Relaxed structures: CoAu3Al6

In CoAu3Al6, one Au atom in 12 (next to 7 Al) was replaced by Cu or Cd. All runs used one cell of 40 atoms, in which the atoms and the lattice relaxed.

CoAu3Al6 (P3m1), relaxed in PBEsol (our DFT code):
{"group": "P3m1", "cell": {"a": 4.234, "c": 10.427}, "sites": [["Al", "1a", 0, 0, 0.2366], ["Al", "1a", 0, 0, 0.7744], ["Al", "1b", "1/3", "2/3", 0.3966], ["Al", "1b", "1/3", "2/3", 0.9103], ["Al", "1c", "2/3", "1/3", 0.0321], ["Al", "1c", "2/3", "1/3", 0.5794], ["Au", "1a", 0, 0, 0.4801], ["Au", "1b", "1/3", "2/3", 0.1553], ["Au", "1b", "1/3", "2/3", 0.6688], ["Co", "1a", 0, 0, 0.0008]]}

CoAu3Al6 (P3m1), relaxed in BEEF-vdW (VASP):
{"group": "P3m1", "cell": {"a": 4.285, "c": 10.633}, "sites": [["Al", "1a", 0, 0, 0.2243], ["Al", "1a", 0, 0, 0.7647], ["Al", "1b", "1/3", "2/3", 0.4209], ["Al", "1b", "1/3", "2/3", 0.9722], ["Al", "1c", "2/3", "1/3", 0.0878], ["Al", "1c", "2/3", "1/3", 0.6026], ["Au", "1a", 0, 0, 0.5239], ["Au", "1c", "2/3", "1/3", 0.3271], ["Au", "1c", "2/3", "1/3", 0.8424], ["Co", "1a", 0, 0, 0.9999]]}

CoAu3Al6 (P3m1), relaxed in HSE06 (our DFT code):
{"group": "P3m1", "cell": {"a": 4.244, "c": 10.401}, "sites": [["Al", "1a", 0, 0, 0.2362], ["Al", "1a", 0, 0, 0.7766], ["Al", "1b", "1/3", "2/3", 0.3958], ["Al", "1b", "1/3", "2/3", 0.91], ["Al", "1c", "2/3", "1/3", 0.0315], ["Al", "1c", "2/3", "1/3", 0.5791], ["Au", "1a", 0, 0, 0.4821], ["Au", "1b", "1/3", "2/3", 0.1542], ["Au", "1b", "1/3", "2/3", 0.6673], ["Co", "1a", 0, 0, 0.0014]]}

CoAu3Al6 (P3m1), relaxed in HSE12s (our DFT code):
{"group": "P3m1", "cell": {"a": 4.238, "c": 10.384}, "sites": [["Al", "1a", 0, 0, 0.2222], ["Al", "1a", 0, 0, 0.7642], ["Al", "1b", "1/3", "2/3", 0.09], ["Al", "1b", "1/3", "2/3", 0.6046], ["Al", "1c", "2/3", "1/3", 0.4209], ["Al", "1c", "2/3", "1/3", 0.9687], ["Au", "1a", 0, 0, 0.5179], ["Au", "1b", "1/3", "2/3", 0.3325], ["Au", "1b", "1/3", "2/3", 0.8465], ["Co", "1a", 0, 0, 0.9981]]}

Cu substituting for Au (next to 7 Al) in CoAu3Al6 (P3m1), 1 in 12, relaxed in r2SCAN (our DFT code):
{"group": "P3m1", "cell": {"a": 8.455, "c": 10.389}, "sites": [["Al", "1a", 0, 0, 0.246], ["Al", "1a", 0, 0, 0.7737], ["Al", "1b", "1/3", "2/3", 0.0337], ["Al", "1b", "1/3", "2/3", 0.5792], ["Al", "1c", "2/3", "1/3", 0.3962], ["Al", "1c", "2/3", "1/3", 0.9091], ["Al", "3d", 0.0018, 0.5009, 0.2367], ["Al", "3d", 0.1596, 0.3193, 0.3999], ["Al", "3d", 0.167, 0.3339, 0.9106], ["Al", "3d", 0.3281, 0.164, 0.5722], ["Al", "3d", 0.333, 0.1665, 0.0319], ["Al", "3d", 0.5001, 0.0003, 0.7732], ["Au", "1c", "2/3", "1/3", 0.1555], ["Au", "1c", "2/3", "1/3", 0.666], ["Au", "3d", 0.0011, 0.5006, 0.4792], ["Au", "3d", 0.165, 0.3299, 0.6678], ["Au", "3d", 0.1656, 0.3311, 0.1572], ["Co", "1a", 0, 0, 0.0013], ["Co", "3d", 0.0001, 0.5, 0.0003], ["Cu", "1a", 0, 0, 0.4893]]}

Cu substituting for Au (next to 7 Al) in CoAu3Al6 (P3m1), 1 in 12, relaxed in PBEsol (our DFT code):
{"group": "P3m1", "cell": {"a": 8.443, "c": 10.371}, "sites": [["Al", "1a", 0, 0, 0.2466], ["Al", "1a", 0, 0, 0.7737], ["Al", "1b", "1/3", "2/3", 0.034], ["Al", "1b", "1/3", "2/3", 0.5802], ["Al", "1c", "2/3", "1/3", 0.3957], ["Al", "1c", "2/3", "1/3", 0.9084], ["Al", "3d", 0.0018, 0.5009, 0.2373], ["Al", "3d", 0.1597, 0.3193, 0.3994], ["Al", "3d", 0.1671, 0.3342, 0.9099], ["Al", "3d", 0.3284, 0.1642, 0.573], ["Al", "3d", 0.3331, 0.1665, 0.0322], ["Al", "3d", 0.5002, 0.0004, 0.773], ["Au", "1c", "2/3", "1/3", 0.1547], ["Au", "1c", "2/3", "1/3", 0.6649], ["Au", "3d", 0.0013, 0.5007, 0.4805], ["Au", "3d", 0.1649, 0.3298, 0.6666], ["Au", "3d", 0.1655, 0.331, 0.1564], ["Co", "1a", 0, 0, 0.0018], ["Co", "3d", 0.0001, 0.5, 0.0006], ["Cu", "1a", 0, 0, 0.4906]]}

Cu substituting for Au (next to 7 Al) in CoAu3Al6 (P3m1), 1 in 12, relaxed in BEEF-vdW (VASP):
{"group": "P3m1", "cell": {"a": 8.545, "c": 10.566}, "sites": [["Al", "1a", 0, 0, 0.2472], ["Al", "1a", 0, 0, 0.7755], ["Al", "1b", "1/3", "2/3", 0.0302], ["Al", "1b", "1/3", "2/3", 0.5816], ["Al", "1c", "2/3", "1/3", 0.3965], ["Al", "1c", "2/3", "1/3", 0.9097], ["Al", "3d", 0.0017, 0.5009, 0.2358], ["Al", "3d", 0.1588, 0.3176, 0.4005], ["Al", "3d", 0.1673, 0.3345, 0.9118], ["Al", "3d", 0.3282, 0.1641, 0.5715], ["Al", "3d", 0.3331, 0.1666, 0.0278], ["Al", "3d", 0.5001, 0.0003, 0.7741], ["Au", "1c", "2/3", "1/3", 0.1566], ["Au", "1c", "2/3", "1/3", 0.6677], ["Au", "3d", 0.0025, 0.5012, 0.4764], ["Au", "3d", 0.1648, 0.3295, 0.6707], ["Au", "3d", 0.1651, 0.3302, 0.1587], ["Co", "1a", 0, 0, 0.0015], ["Co", "3d", 0.0001, 0.5001, 0], ["Cu", "1a", 0, 0, 0.4886]]}

Cu substituting for Au (next to 7 Al) in CoAu3Al6 (P3m1), 1 in 12, relaxed in HSE06 (our DFT code):
{"group": "P3m1", "cell": {"a": 8.464, "c": 10.352}, "sites": [["Al", "1a", 0, 0, 0.2452], ["Al", "1a", 0, 0, 0.7754], ["Al", "1b", "1/3", "2/3", 0.0331], ["Al", "1b", "1/3", "2/3", 0.5804], ["Al", "1c", "2/3", "1/3", 0.3951], ["Al", "1c", "2/3", "1/3", 0.9085], ["Al", "3d", 0.0017, 0.5008, 0.2368], ["Al", "3d", 0.1602, 0.3205, 0.3982], ["Al", "3d", 0.1669, 0.3338, 0.9094], ["Al", "3d", 0.3293, 0.1646, 0.5741], ["Al", "3d", 0.3329, 0.1664, 0.0315], ["Al", "3d", 0.5001, 0.0001, 0.7754], ["Au", "1c", "2/3", "1/3", 0.1536], ["Au", "1c", "2/3", "1/3", 0.6643], ["Au", "3d", 0.001, 0.5005, 0.4822], ["Au", "3d", 0.1649, 0.3298, 0.6648], ["Au", "3d", 0.1656, 0.3312, 0.1551], ["Co", "1a", 0, 0, 0.0017], ["Co", "3d", 0.0002, 0.5001, 0.0014], ["Cu", "1a", 0, 0, 0.4932]]}

Cu substituting for Au (next to 7 Al) in CoAu3Al6 (P3m1), 1 in 12, relaxed in HSE12s (our DFT code):
{"group": "P3m1", "cell": {"a": 8.453, "c": 10.336}, "sites": [["Al", "1a", 0, 0, 0.2447], ["Al", "1a", 0, 0, 0.7765], ["Al", "1b", "1/3", "2/3", 0.0328], ["Al", "1b", "1/3", "2/3", 0.5807], ["Al", "1c", "2/3", "1/3", 0.3947], ["Al", "1c", "2/3", "1/3", 0.9085], ["Al", "3d", 0.0016, 0.5008, 0.2363], ["Al", "3d", 0.1603, 0.3207, 0.3979], ["Al", "3d", 0.1669, 0.3339, 0.9093], ["Al", "3d", 0.3296, 0.1648, 0.5744], ["Al", "3d", 0.3328, 0.1664, 0.0311], ["Al", "3d", 0.5, 0, 0.7764], ["Au", "1c", "2/3", "1/3", 0.1529], ["Au", "1c", "2/3", "1/3", 0.6646], ["Au", "3d", 0.001, 0.5005, 0.482], ["Au", "3d", 0.1648, 0.3297, 0.6649], ["Au", "3d", 0.1656, 0.3311, 0.1543], ["Co", "1a", 0, 0, 0.0021], ["Co", "3d", 0.0004, 0.5002, 0.0018], ["Cu", "1a", 0, 0, 0.4939]]}

Cd substituting for Au (next to 7 Al) in CoAu3Al6 (P3m1), 1 in 12, relaxed in r2SCAN (our DFT code):
{"group": "P3m1", "cell": {"a": 8.504, "c": 10.481}, "sites": [["Al", "1a", 0, 0, 0.2338], ["Al", "1a", 0, 0, 0.7767], ["Al", "1b", "1/3", "2/3", 0.0311], ["Al", "1b", "1/3", "2/3", 0.581], ["Al", "1c", "2/3", "1/3", 0.3977], ["Al", "1c", "2/3", "1/3", 0.9143], ["Al", "3d", 0.0023, 0.5012, 0.7741], ["Al", "3d", 0.167, 0.3341, 0.9097], ["Al", "3d", 0.1721, 0.3443, 0.3941], ["Al", "3d", 0.3326, 0.1663, 0.0306], ["Al", "3d", 0.3452, 0.1726, 0.5878], ["Al", "3d", 0.5006, 0.0011, 0.2336], ["Au", "1c", "2/3", "1/3", 0.1565], ["Au", "1c", "2/3", "1/3", 0.6788], ["Au", "3d", 0.1649, 0.3298, 0.6672], ["Au", "3d", 0.1665, 0.3331, 0.1545], ["Au", "3d", 0.5003, 0.0006, 0.4751], ["Cd", "1a", 0, 0, 0.4881], ["Co", "1a", 0, 0, 0.9998], ["Co", "3d", 0.0006, 0.5003, 0.9998]]}

Cd substituting for Au (next to 7 Al) in CoAu3Al6 (P3m1), 1 in 12, relaxed in PBEsol (our DFT code):
{"group": "P3m1", "cell": {"a": 8.491, "c": 10.456}, "sites": [["Al", "1a", 0, 0, 0.2342], ["Al", "1a", 0, 0, 0.7764], ["Al", "1b", "1/3", "2/3", 0.0314], ["Al", "1b", "1/3", "2/3", 0.5823], ["Al", "1c", "2/3", "1/3", 0.3974], ["Al", "1c", "2/3", "1/3", 0.9134], ["Al", "3d", 0.0024, 0.5012, 0.774], ["Al", "3d", 0.167, 0.334, 0.909], ["Al", "3d", 0.172, 0.344, 0.3937], ["Al", "3d", 0.3327, 0.1663, 0.0308], ["Al", "3d", 0.3441, 0.172, 0.5881], ["Al", "3d", 0.5006, 0.0011, 0.2345], ["Au", "1c", "2/3", "1/3", 0.1557], ["Au", "1c", "2/3", "1/3", 0.6769], ["Au", "3d", 0.1649, 0.3299, 0.6659], ["Au", "3d", 0.1667, 0.3333, 0.1536], ["Au", "3d", 0.5003, 0.0006, 0.4774], ["Cd", "1a", 0, 0, 0.4878], ["Co", "1a", 0, 0, 0.0001], ["Co", "3d", 0.0005, 0.5002, 0.0001]]}

Cd substituting for Au (next to 7 Al) in CoAu3Al6 (P3m1), 1 in 12, relaxed in BEEF-vdW (VASP):
{"group": "P3m1", "cell": {"a": 8.596, "c": 10.669}, "sites": [["Al", "1a", 0, 0, 0.2338], ["Al", "1a", 0, 0, 0.7777], ["Al", "1b", "1/3", "2/3", 0.0268], ["Al", "1b", "1/3", "2/3", 0.5804], ["Al", "1c", "2/3", "1/3", 0.3985], ["Al", "1c", "2/3", "1/3", 0.9168], ["Al", "3d", 0.0024, 0.5012, 0.7754], ["Al", "3d", 0.167, 0.3339, 0.9105], ["Al", "3d", 0.1722, 0.3443, 0.3937], ["Al", "3d", 0.3325, 0.1663, 0.0263], ["Al", "3d", 0.3466, 0.1733, 0.5887], ["Al", "3d", 0.5001, 0.0003, 0.2329], ["Au", "1c", "2/3", "1/3", 0.1589], ["Au", "1c", "2/3", "1/3", 0.6831], ["Au", "3d", 0.1652, 0.3303, 0.6693], ["Au", "3d", 0.1664, 0.3328, 0.1555], ["Au", "3d", 0.5005, 0.0009, 0.4732], ["Cd", "1a", 0, 0, 0.4873], ["Co", "1a", 0, 0, 0.9992], ["Co", "3d", 0.0005, 0.5002, 0.9994]]}

Cd substituting for Au (next to 7 Al) in CoAu3Al6 (P3m1), 1 in 12, relaxed in HSE06 (our DFT code):
{"group": "P3m1", "cell": {"a": 8.512, "c": 10.44}, "sites": [["Al", "1a", 0, 0, 0.2333], ["Al", "1a", 0, 0, 0.7782], ["Al", "1b", "1/3", "2/3", 0.031], ["Al", "1b", "1/3", "2/3", 0.5835], ["Al", "1c", "2/3", "1/3", 0.3963], ["Al", "1c", "2/3", "1/3", 0.9129], ["Al", "3d", 0.0023, 0.5011, 0.7761], ["Al", "3d", 0.1671, 0.3342, 0.9085], ["Al", "3d", 0.1729, 0.3459, 0.3926], ["Al", "3d", 0.3326, 0.1663, 0.03], ["Al", "3d", 0.3442, 0.1721, 0.5905], ["Al", "3d", 0.5008, 0.0016, 0.2339], ["Au", "1c", "2/3", "1/3", 0.1542], ["Au", "1c", "2/3", "1/3", 0.6758], ["Au", "3d", 0.165, 0.3299, 0.6643], ["Au", "3d", 0.1666, 0.3332, 0.1523], ["Au", "3d", 0.5005, 0.0009, 0.4785], ["Cd", "1a", 0, 0, 0.4888], ["Co", "1a", 0, 0, 0.0006], ["Co", "3d", 0.0006, 0.5003, 0.0008]]}

Cd substituting for Au (next to 7 Al) in CoAu3Al6 (P3m1), 1 in 12, relaxed in HSE12s (our DFT code):
{"group": "P3m1", "cell": {"a": 8.501, "c": 10.423}, "sites": [["Al", "1a", 0, 0, 0.2329], ["Al", "1a", 0, 0, 0.7793], ["Al", "1b", "1/3", "2/3", 0.0307], ["Al", "1b", "1/3", "2/3", 0.5835], ["Al", "1c", "2/3", "1/3", 0.396], ["Al", "1c", "2/3", "1/3", 0.9129], ["Al", "3d", 0.0022, 0.5011, 0.7772], ["Al", "3d", 0.1671, 0.3342, 0.9084], ["Al", "3d", 0.173, 0.346, 0.3922], ["Al", "3d", 0.3326, 0.1663, 0.0297], ["Al", "3d", 0.3444, 0.1722, 0.5906], ["Al", "3d", 0.5008, 0.0016, 0.2335], ["Au", "1c", "2/3", "1/3", 0.1535], ["Au", "1c", "2/3", "1/3", 0.6759], ["Au", "3d", 0.165, 0.33, 0.6645], ["Au", "3d", 0.1666, 0.3333, 0.1515], ["Au", "3d", 0.5005, 0.0009, 0.4785], ["Cd", "1a", 0, 0, 0.4893], ["Co", "1a", 0, 0, 0.001], ["Co", "3d", 0.0006, 0.5003, 0.0013]]}
